Relaxed crystal structures

Rh2FeIn (P4/mmm), relaxed in r2SCAN:
{"group": "P4/mmm", "cell": {"a": 3.078, "c": 6.308}, "sites": [["Fe", "1a", 0, 0, 0], ["In", "1b", 0, 0, 0.5], ["Rh", "2h", 0.5, 0.5, 0.2262]]}
